Relaxed crystal structures

La3Ga5O12 (Ia-3d), relaxed in r2SCANh:
{"group": "Ia-3d", "cell": {"a": 12.632}, "sites": [["La", "24c", 0.125, 0, 0.25], ["Ga", "16a", 0, 0, 0], ["Ga", "24d", 0.375, 0, 0.25], ["O", "96h", 0.0315, 0.0496, 0.6478]]}

LiGaTi2O6 (R3), relaxed in r2SCANh:
{"group": "R3", "cell": {"a": 4.996, "c": 13.6}, "sites": [["Li", "3a", 0, 0, 0.367], ["Ga", "3a", 0, 0, 0.6522], ["Ti", "3a", 0, 0, 0.149], ["Ti", "3a", 0, 0, 0.8611], ["O", "9b", 0.3184, -0.0009, 0.2499], ["O", "9b", 0.688, 0.9676, 0.7553]]}

BaLaGaTiO6 (F-43m), relaxed in r2SCANh:
{"group": "F-43m", "cell": {"a": 7.857}, "sites": [["Ti", "4a", 0, 0, 0], ["Ga", "4b", 0.5, 0.5, 0.5], ["Ba", "4c", 0.25, 0.25, 0.25], ["La", "4d", 0.75, 0.75, 0.75], ["O", "24f", 0.2483, 0, 0]]}

BaAcGaTiO6 (F-43m), relaxed in r2SCANh:
{"group": "F-43m", "cell": {"a": 7.918}, "sites": [["Ti", "4a", 0, 0, 0], ["Ga", "4b", 0.5, 0.5, 0.5], ["Ba", "4c", 0.25, 0.25, 0.25], ["Ac", "4d", 0.75, 0.75, 0.75], ["O", "24f", 0.2479, 0, 0]]}

LaCdGaTiO6 (Pc), relaxed in r2SCANh:
{"group": "Pn", "cell": {"a": 5.403, "b": 5.464, "c": 7.694, "beta": 89.98}, "sites": [["Ga", "2a", 0.5, 0.7504, 0], ["Ti", "2a", 0.0002, 0.2573, -0.0001], ["La", "2a", 0.9941, 0.7787, 0.2506], ["Cd", "2a", 0.0092, 0.7195, 0.7504], ["O", "2a", 0.0918, 0.2354, 0.2495], ["O", "2a", 0.9338, 0.272, 0.7531], ["O", "2a", 0.7101, 0.042, 0.045], ["O", "2a", 0.2777, 0.4704, 0.9637], ["O", "2a", 0.7065, 0.0384, 0.4558], ["O", "2a", 0.2798, 0.4727, 0.5403]]}

LaHgGaTiO6 (Pc), relaxed in r2SCANh:
{"group": "Pn", "cell": {"a": 5.443, "b": 5.489, "c": 7.726, "beta": 89.95}, "sites": [["Ga", "2a", 0.5, 0.7458, 0], ["Ti", "2a", -0.0004, 0.266, -0.0041], ["La", "2a", 0.9939, 0.7804, 0.2494], ["Hg", "2a", -0.0003, 0.7487, 0.7503], ["O", "2a", 0.0867, 0.2407, 0.2497], ["O", "2a", 0.9345, 0.2645, 0.7528], ["O", "2a", 0.7206, 0.0338, 0.041], ["O", "2a", 0.2776, 0.4705, 0.9635], ["O", "2a", 0.7178, 0.0327, 0.4592], ["O", "2a", 0.2797, 0.4747, 0.5393]]}

Cd2GaNbO6 (P21/c), relaxed in r2SCANh:
{"group": "P2_1/n", "cell": {"a": 5.329, "b": 5.458, "c": 7.675, "beta": 90.05}, "sites": [["Ga", "2b", 0.5, 0, 0], ["Nb", "2c", 0, 0.5, 0], ["Cd", "4e", 0.9898, 0.0419, 0.2495], ["O", "4e", 0.0968, 0.4674, 0.2503], ["O", "4e", 0.7, 0.2968, 0.0495], ["O", "4e", 0.7004, 0.2973, 0.4481]]}

Cd2Nb2O7 (Fd-3m), relaxed in r2SCANh:
{"group": "Fd-3m", "origin": 2, "cell": {"a": 10.36}, "sites": [["Cd", "16d", 0.5, 0.5, 0.5], ["Nb", "16c", 0, 0, 0], ["O", "48f", 0.3181, 0.125, 0.125], ["O", "8b", 0.375, 0.375, 0.375]]}

Cd3Ga2Ti3O12 (P1), relaxed in r2SCANh:
{"group": "P1", "cell": {"a": 5.238, "b": 5.332, "c": 7.619, "alpha": 89.89, "beta": 89.95, "gamma": 92.11}, "sites": [["Ga", "1a", 0.5, 0, 0], ["Ti", "1a", -0.0005, 0.4781, -0.0075], ["Ti", "1a", 0.0093, 0.4751, 0.5006], ["Ti", "1a", 0.5152, 0.0034, 0.4991], ["Ga", "1a", 1.0115, 0.0163, 0.2375], ["Cd", "1a", 0.0056, 0.9452, 0.754], ["Cd", "1a", 0.4828, 0.4614, 0.7515], ["Cd", "1a", 0.5001, 0.5464, 0.2391], ["O", "1a", 0.0627, 0.3868, 0.247], ["O", "1a", 0.906, 0.5343, 0.7422], ["O", "1a", 0.5849, 0.0096, 0.7396], ["O", "1a", 0.3629, 0.9692, 0.2473], ["O", "1a", 0.6759, 0.3168, 0.0289], ["O", "1a", 0.2992, 0.6957, 0.9599], ["O", "1a", 0.1868, 0.1986, 0.5534], ["O", "1a", 0.8199, 0.841, 0.4193], ["O", "1a", 0.6691, 0.3227, 0.4574], ["O", "1a", 0.2995, 0.6931, 0.5288], ["O", "1a", 0.1873, 0.2031, 0.9414], ["O", "1a", 0.8229, 0.8273, 0.0674]]}

RaLaGaTiO6 (R3), relaxed in r2SCANh:
{"group": "R3", "cell": {"a": 5.606, "c": 13.757}, "sites": [["Ti", "3a", 0, 0, 0], ["Ga", "3a", 0, 0, 0.4994], ["La", "3a", 0, 0, 0.2532], ["Ra", "3a", 0, 0, 0.7487], ["O", "9b", 0.5512, 0.0021, 0.2476], ["O", "9b", 0.4847, 0.9989, 0.7446]]}
